Relaxed point defects in Ga2ZnTiN4 (Pmn21)

Each is one defect in a periodic cell, named by the atoms that it adds and removes. Nearby atoms may have rearranged, and its site needn't be the most stable one. Unless it was free, the lattice is the bulk crystal's, which may come from another functional.

Mg in place of one Ga atom (Ga15MgN32Ti8Zn8, charge +1), loosely relaxed in r2SCAN:
64
Lattice="6.4108 5.6101 -5.2 6.4108 -5.6101 -5.2 -6.4108 5.6101 -5.2" pbc="T T T"
N 6.398 4.672 -13.556
Ga 4.787 3.717 -12.964
Ga 8.017 3.715 -12.972
Zn 3.22 6.542 -13.009
N 6.5 1.014 -11.086
N 1.218 3.316 -11.145
N 3.418 0.757 -11.012
N 9.76 0.954 -10.967
N 4.646 3.692 -11.008
N 8.011 3.724 -11.028
N 3.172 6.389 -10.953
N 1.683 9.279 -11.049
Ti 3.016 4.512 -10.461
Ga 4.883 1.836 -10.398
Ga 8.094 1.892 -10.401
Ga 1.629 7.437 -10.387
Zn 6.354 4.676 -10.323
Zn 0.014 9.925 -10.283
Mg 1.88 1.62 -10.142
N 3.173 4.548 -8.568
N 3.179 -1.01 -8.493
N -1.522 1.897 -8.471
N 7.969 1.895 -8.452
N 9.593 -1.022 -8.447
N 6.381 -0.899 -8.381
N 4.887 1.905 -8.447
N -0.004 4.693 -8.366
N -1.522 7.515 -8.435
N 1.568 7.49 -8.441
N 1.544 1.842 -8.214
N 6.403 4.767 -8.245
Ga 7.952 -1.91 -7.907
Ga 4.783 -1.861 -7.811
Ti -0.017 0.92 -7.754
Ti 6.425 0.947 -7.81
Ga -1.598 3.72 -7.791
Ga 1.572 3.716 -7.784
Ga 4.806 3.742 -7.818
Ga 7.994 3.73 -7.794
Zn -3.191 6.522 -7.807
Ti 0.019 6.548 -7.797
Zn 3.231 6.506 -7.813
Zn 3.27 0.886 -7.74
N 6.747 -3.538 -6.097
N 4.64 -1.751 -5.871
N 6.409 1.029 -5.883
N -1.617 3.619 -5.853
N 4.731 3.717 -5.854
N -0.024 0.962 -5.84
N 1.694 3.773 -5.84
N 3.21 0.937 -5.737
Ga 1.598 1.901 -5.294
Ga 4.87 -3.53 -5.197
Ti 3.122 -0.896 -5.168
Zn 6.311 -0.868 -5.194
Ga -1.635 1.797 -5.19
Ga 4.786 1.871 -5.18
Ti -3.136 4.59 -5.216
Zn -0.008 4.683 -5.218
Ti 3.23 4.707 -5.176
N 1.58 1.889 -3.355
N 3.199 -1.033 -3.259
N -1.543 1.909 -3.254
Ti 0.06 1.088 -2.606

Mg in place of one Ga atom (Ga15MgN32Ti8Zn8, charge +3), loosely relaxed in r2SCAN:
64
Lattice="6.4108 5.6101 -5.2 6.4108 -5.6101 -5.2 -6.4108 5.6101 -5.2" pbc="T T T"
N 6.384 4.745 -13.551
Ga 7.989 3.745 -12.994
Ga 4.785 3.759 -12.966
Zn 3.221 6.528 -12.97
Mg 1.651 1.622 -11.272
N 3.397 0.76 -11.066
N 8.045 3.722 -11.053
N 1.661 9.325 -11.069
N 6.433 1.073 -11.05
N 4.631 3.721 -11.007
N 9.6 0.952 -10.949
N 3.171 6.435 -10.931
Zn 6.376 4.68 -10.452
Ga 4.797 1.872 -10.382
Ga 8.028 1.906 -10.364
Ga 1.617 7.51 -10.389
Zn 0.017 10.284 -10.407
Ti 3.162 4.644 -10.232
N 1.712 3.077 -9.91
N 1.408 2.442 -8.857
Ga 7.97 -1.87 -8.455
N 3.189 -1.001 -8.452
N 9.634 -0.978 -8.49
N -1.473 1.869 -8.463
N 1.537 7.545 -8.451
N -1.524 7.566 -8.454
N 6.375 -0.901 -8.36
N 4.882 1.893 -8.434
N 7.99 1.879 -8.42
N 6.407 4.634 -8.441
N 3.244 4.664 -8.344
N -0.024 4.776 -8.273
Ti 0.077 0.976 -7.918
Zn -3.047 6.424 -7.906
Ga 4.814 -1.915 -7.805
Ti 6.458 0.948 -7.797
Ga -1.603 3.708 -7.787
Ga 4.85 3.714 -7.773
Ga 8.003 3.721 -7.811
Ti -0.001 6.644 -7.756
Zn 3.195 6.634 -7.77
Zn 3.496 0.762 -7.692
Ga 1.599 3.998 -7.564
N 0.035 1.026 -5.979
N 6.425 1.007 -5.87
N -1.666 3.656 -5.87
N 4.787 -1.91 -5.85
N 4.772 3.708 -5.846
N 3.221 0.916 -5.744
N 1.655 3.734 -5.631
Ga -1.617 1.84 -5.264
Ga 4.818 -3.75 -5.233
Ti 3.184 -0.984 -5.235
Ga 1.612 1.799 -5.195
Ga 4.823 1.923 -5.185
Ti -3.19 4.632 -5.204
Ti 3.297 4.731 -5.217
Zn -0.139 4.772 -5.244
Zn 6.153 -0.759 -5.046
N 3.218 -1.087 -3.342
N -1.593 1.917 -3.329
N 1.555 1.836 -3.142
Ti -0.141 0.858 -2.71
N -0.18 0.88 -0.851

Mg in place of one Ga atom (Ga15MgN32Ti8Zn8, charge +2, atomic moments summing to 0.7 μB), loosely relaxed in r2SCAN:
64
Lattice="6.4108 5.6101 -5.2 6.4108 -5.6101 -5.2 -6.4108 5.6101 -5.2" pbc="T T T"
N 6.41 4.678 -13.55
Ga 4.8 3.715 -12.962
Ga 8.027 3.714 -12.968
Zn 3.219 6.537 -13.002
N 1.149 3.26 -11.208
N 6.486 1.015 -11.079
N 3.385 0.775 -11.009
N 9.745 0.943 -10.965
N 4.645 3.7 -11.005
N 8.019 3.718 -11.025
N 1.688 9.28 -11.045
N 3.197 6.41 -10.941
Ti 3.056 4.567 -10.451
Ga 4.869 1.837 -10.39
Ga 8.08 1.887 -10.394
Ga 1.636 7.444 -10.372
Zn 6.365 4.659 -10.332
Zn 0.015 9.897 -10.268
Mg 1.853 1.573 -10.095
N 3.182 4.55 -8.564
N 3.188 -1.013 -8.493
N 9.613 -1.016 -8.445
N 6.394 -0.909 -8.372
N -1.519 1.893 -8.444
N 4.894 1.896 -8.443
N 7.975 1.888 -8.444
N 0.005 4.689 -8.356
N -1.515 7.515 -8.432
N 1.573 7.491 -8.432
N 6.413 4.753 -8.253
N 1.543 1.845 -8.191
Ga 7.979 -1.917 -7.982
Ga 4.789 -1.857 -7.812
Ti 6.434 0.941 -7.805
Ga -1.592 3.723 -7.777
Ga 1.581 3.721 -7.77
Ga 4.813 3.73 -7.818
Ga 8.007 3.721 -7.79
Zn -3.178 6.514 -7.811
Zn 3.226 6.505 -7.807
Ti 0.024 6.551 -7.79
Ti -0.015 0.913 -7.725
Zn 3.282 0.879 -7.735
N 6.754 -3.467 -6.136
N 4.652 -1.783 -5.867
N 6.428 1.017 -5.874
N 4.741 3.707 -5.857
N -0.017 0.957 -5.814
N -1.608 3.634 -5.844
N 1.703 3.769 -5.829
N 3.226 0.921 -5.737
Ga 1.619 1.89 -5.305
Ga 4.806 -3.545 -5.15
Ti 3.126 -0.907 -5.165
Ga -1.618 1.822 -5.191
Ga 4.794 1.865 -5.177
Ti -3.135 4.595 -5.214
Zn 0.002 4.692 -5.217
Ti 3.244 4.699 -5.177
Zn 6.26 -0.84 -5.147
N 1.595 1.873 -3.362
N 3.208 -1.04 -3.258
N -1.54 1.905 -3.245
Ti 0.053 1.056 -2.685

Mg in place of one Ga atom (Ga39MgN80Ti20Zn20, charge -1), relaxed in r2SCAN:
160
Lattice="-12.8216 0 0 -6.4108 -5.6101 10.4 -6.4108 11.2202 5.2" pbc="T T T"
N -9.606 -1.024 1.934
N -3.204 -1.025 1.922
N -12.814 -0.924 2.04
N -6.406 -0.917 2.043
N -14.371 1.898 1.951
N -11.295 1.876 2.044
N -7.947 1.89 1.956
N -4.869 1.893 1.955
Ti -12.82 0.942 2.602
Zn -9.623 0.919 2.593
Ti -6.41 0.94 2.595
Zn -3.201 0.922 2.593
Ga -14.417 3.721 2.598
Ga -11.226 3.708 2.609
Ga -8.012 3.722 2.599
Ga -4.814 3.724 2.6
N -14.481 -1.893 4.549
N -12.828 1.018 4.542
N -6.409 1.025 4.518
N -12.816 6.623 4.522
N -6.41 6.628 4.521
N -17.571 9.325 4.549
N -11.157 -1.89 4.555
N -8.069 -1.89 4.553
N -4.747 -1.891 4.557
N -16.028 0.92 4.64
N -14.486 3.721 4.555
N -11.159 3.727 4.575
N -8.072 3.719 4.556
N -4.748 3.722 4.554
N -16.026 6.521 4.646
N -9.617 6.521 4.648
N -14.463 9.307 4.554
N -11.157 9.324 4.556
N -8.08 9.317 4.559
N -9.61 0.915 4.655
Ti -16.022 -0.937 5.188
Zn -12.822 -0.918 5.198
Ti -9.613 -0.938 5.193
Zn -6.409 -0.916 5.197
Ga -14.43 1.886 5.206
Ga -11.216 1.883 5.196
Ga -8.018 1.887 5.204
Ga -4.801 1.887 5.2
Ti -16.027 4.669 5.197
Zn -12.823 4.689 5.205
Ti -9.616 4.668 5.201
Zn -6.411 4.69 5.199
Ga -17.622 7.501 5.2
Ga -14.425 7.488 5.205
Ga -11.211 7.493 5.205
Ga -8.021 7.491 5.206
Ti -16.009 10.271 5.198
Zn -12.819 10.302 5.197
Ti -9.616 10.278 5.197
Zn -6.409 10.313 5.192
N -14.357 -3.724 7.15
N -7.968 -3.713 7.147
N -16.013 -1.015 7.103
N -9.615 -1.019 7.117
N -16.026 4.587 7.121
N -9.615 4.59 7.127
N -11.278 -3.721 7.153
N -4.86 -3.71 7.179
N -12.818 -0.915 7.244
N -6.414 -0.907 7.235
N -17.688 1.892 7.153
N -14.364 1.894 7.159
N -11.278 1.89 7.157
N -7.953 1.894 7.156
N -19.231 4.693 7.243
N -17.687 7.496 7.154
N -14.36 7.492 7.16
N -11.277 7.497 7.157
N -7.953 7.494 7.158
N -12.822 4.695 7.251
Ga -17.627 -1.869 7.814
Ga -14.416 -1.892 7.801
Ga -11.222 -1.887 7.799
Ga -8.004 -1.886 7.8
Zn -16.026 0.917 7.802
Ti -12.821 0.94 7.793
Zn -9.616 0.919 7.797
Ti -6.411 0.942 7.797
Ga -17.634 3.723 7.804
Ga -14.418 3.723 7.808
Ga -11.224 3.721 7.803
Ga -8.006 3.724 7.806
Ti -19.229 6.548 7.795
Zn -16.027 6.527 7.804
Ti -12.817 6.548 7.806
Zn -9.617 6.529 7.811
Ga -17.631 9.336 7.797
Ga -14.414 9.331 7.801
Ga -11.223 9.33 7.806
Ga -7.997 9.334 7.796
N -12.8 -4.59 9.717
N -6.49 -4.63 9.671
N -14.478 -1.899 9.748
N -17.552 -1.785 9.736
N -19.237 1.039 9.717
N -12.821 1.024 9.718
N -19.229 6.632 9.717
N -12.814 6.635 9.727
N -15.936 -4.769 9.828
N -9.63 -4.699 9.848
N -11.155 -1.887 9.753
N -8.074 -1.885 9.753
N -16.02 0.937 9.841
N -9.615 0.919 9.842
N -17.569 3.726 9.756
N -14.483 3.726 9.758
N -11.158 3.718 9.754
N -8.073 3.725 9.757
N -16.026 6.525 9.844
N -9.617 6.527 9.851
Mg -17.616 -3.73 10.384
Ga -14.423 -3.736 10.395
Ga -11.209 -3.721 10.402
Ga -8.02 -3.73 10.395
Zn -19.222 -0.912 10.397
Ti -16.025 -0.93 10.396
Zn -12.827 -0.922 10.392
Ti -9.613 -0.937 10.394
Ga -20.842 1.891 10.405
Ga -17.62 1.887 10.4
Ga -14.429 1.89 10.406
Ga -11.212 1.885 10.402
Zn -19.231 4.694 10.404
Ti -16.026 4.673 10.401
Zn -12.819 4.692 10.405
Ti -9.618 4.67 10.399
Ga -20.838 7.497 10.403
Ga -17.622 7.499 10.402
Ga -14.428 7.5 10.404
Ga -11.209 7.502 10.43
N -16.032 -1.024 12.334
N -9.617 -1.02 12.319
N -22.438 4.574 12.314
N -16.027 4.585 12.323
N -19.233 -0.913 12.448
N -12.822 -0.917 12.44
N -20.775 1.884 12.356
N -17.69 1.887 12.354
N -14.364 1.884 12.359
N -11.28 1.882 12.354
N -19.232 4.692 12.444
N -12.825 4.679 12.435
Zn -22.438 0.916 13.002
Ti -19.231 0.935 12.998
Zn -16.03 0.909 13.002
Ti -12.822 0.934 12.997
Ga -20.828 3.717 13.009
Ga -17.637 3.719 13.005
Ga -14.416 3.718 13.009
Ga -11.231 3.719 13.005
Zn -22.434 6.521 13.02
Ti -19.229 6.547 12.999
Zn -16.026 6.529 13.009
Ti -12.839 6.541 12.999

Mg in place of one Ga atom (Ga39MgN80Ti20Zn20, atomic moments summing to 0.8 μB), relaxed in r2SCAN:
160
Lattice="-12.8216 0 0 -6.4108 -5.6101 10.4 -6.4108 11.2202 5.2" pbc="T T T"
N -9.608 -1.023 1.931
N -3.205 -1.022 1.922
N -14.369 1.898 1.948
N -12.815 -0.922 2.041
N -6.409 -0.916 2.043
N -11.294 1.88 2.041
N -7.949 1.893 1.955
N -4.869 1.895 1.955
Ti -12.819 0.941 2.603
Zn -9.623 0.919 2.592
Ti -6.41 0.94 2.595
Zn -3.202 0.923 2.595
Ga -14.42 3.721 2.599
Ga -11.224 3.709 2.612
Ga -8.016 3.724 2.603
Ga -4.813 3.725 2.601
N -14.481 -1.89 4.549
N -12.827 1.02 4.542
N -6.409 1.025 4.518
N -12.817 6.624 4.523
N -6.41 6.63 4.52
N -11.157 -1.89 4.554
N -8.071 -1.889 4.553
N -4.748 -1.889 4.557
N -16.028 0.921 4.639
N -14.486 3.723 4.555
N -11.159 3.727 4.574
N -8.073 3.72 4.557
N -4.75 3.722 4.554
N -16.026 6.525 4.646
N -9.617 6.525 4.648
N -17.571 9.327 4.551
N -14.468 9.309 4.554
N -11.161 9.325 4.558
N -8.082 9.319 4.561
N -9.61 0.914 4.652
Ti -16.023 -0.934 5.187
Zn -12.821 -0.916 5.199
Ti -9.615 -0.936 5.194
Zn -6.411 -0.915 5.198
Ga -14.429 1.888 5.204
Ga -11.215 1.884 5.198
Ga -8.017 1.888 5.202
Ga -4.803 1.889 5.201
Ti -16.029 4.672 5.196
Zn -12.824 4.69 5.207
Ti -9.617 4.671 5.203
Zn -6.412 4.691 5.201
Ga -17.624 7.5 5.202
Ga -14.424 7.487 5.207
Ga -11.214 7.493 5.208
Ga -8.019 7.492 5.208
Ti -16.011 10.274 5.198
Zn -12.822 10.305 5.203
Ti -9.619 10.283 5.198
Zn -6.412 10.314 5.198
N -7.968 -3.712 7.146
N -16.015 -1.011 7.103
N -9.616 -1.019 7.119
N -16.028 4.588 7.121
N -9.616 4.593 7.129
N -14.358 -3.718 7.151
N -11.281 -3.72 7.153
N -4.858 -3.709 7.178
N -12.819 -0.916 7.242
N -6.415 -0.91 7.234
N -17.689 1.892 7.154
N -14.364 1.895 7.157
N -11.277 1.891 7.158
N -7.951 1.895 7.155
N -19.232 4.693 7.244
N -17.687 7.497 7.155
N -14.36 7.493 7.16
N -11.278 7.499 7.159
N -7.953 7.495 7.159
N -12.823 4.695 7.25
Ga -17.625 -1.868 7.81
Ga -14.419 -1.885 7.8
Ga -11.222 -1.886 7.801
Ga -8.007 -1.888 7.801
Zn -16.025 0.92 7.802
Ti -12.821 0.94 7.791
Zn -9.616 0.918 7.797
Ti -6.411 0.941 7.797
Ga -17.635 3.723 7.806
Ga -14.421 3.725 7.808
Ga -11.224 3.723 7.804
Ga -8.009 3.726 7.806
Ti -19.229 6.547 7.797
Zn -16.027 6.527 7.805
Ti -12.817 6.547 7.807
Zn -9.617 6.53 7.812
Ga -17.631 9.335 7.798
Ga -14.416 9.33 7.802
Ga -11.223 9.332 7.806
Ga -8 9.334 7.796
N -12.803 -4.587 9.72
N -6.491 -4.631 9.669
N -14.481 -1.893 9.747
N -17.553 -1.781 9.732
N -19.235 1.036 9.718
N -12.821 1.025 9.716
N -19.229 6.631 9.72
N -12.815 6.635 9.73
N -15.931 -4.76 9.822
N -9.632 -4.696 9.847
N -11.157 -1.885 9.753
N -8.074 -1.885 9.752
N -16.019 0.94 9.842
N -9.615 0.92 9.843
N -17.57 3.726 9.757
N -14.485 3.728 9.759
N -11.158 3.72 9.755
N -8.074 3.725 9.758
N -16.026 6.527 9.844
N -9.616 6.531 9.853
Mg -17.628 -3.725 10.383
Ga -14.417 -3.725 10.4
Ga -11.212 -3.716 10.404
Ga -8.019 -3.728 10.394
Zn -19.228 -0.911 10.402
Ti -16.024 -0.921 10.398
Zn -12.824 -0.915 10.396
Ti -9.614 -0.934 10.396
Ga -20.842 1.89 10.405
Ga -17.622 1.889 10.403
Ga -14.425 1.894 10.406
Ga -11.214 1.887 10.402
Zn -19.233 4.694 10.406
Ti -16.028 4.675 10.403
Zn -12.819 4.693 10.407
Ti -9.619 4.674 10.399
Ga -20.835 7.501 10.402
Ga -17.623 7.5 10.403
Ga -14.428 7.501 10.403
Ga -11.212 7.503 10.427
N -16.034 -1.021 12.334
N -9.618 -1.019 12.32
N -22.44 4.579 12.318
N -16.03 4.588 12.326
N -19.233 -0.915 12.445
N -12.825 -0.918 12.439
N -20.775 1.885 12.356
N -17.69 1.889 12.355
N -14.366 1.887 12.359
N -11.281 1.883 12.354
N -19.234 4.692 12.446
N -12.828 4.678 12.436
Zn -22.44 0.916 13.002
Ti -19.231 0.934 12.999
Zn -16.03 0.913 13.005
Ti -12.823 0.934 12.997
Ga -20.832 3.716 13.007
Ga -17.637 3.718 13.008
Ga -14.421 3.72 13.011
Ga -11.231 3.719 13.006
Zn -22.435 6.525 13.017
Ti -19.231 6.547 13.001
Zn -16.027 6.531 13.01
Ti -12.84 6.539 12.998
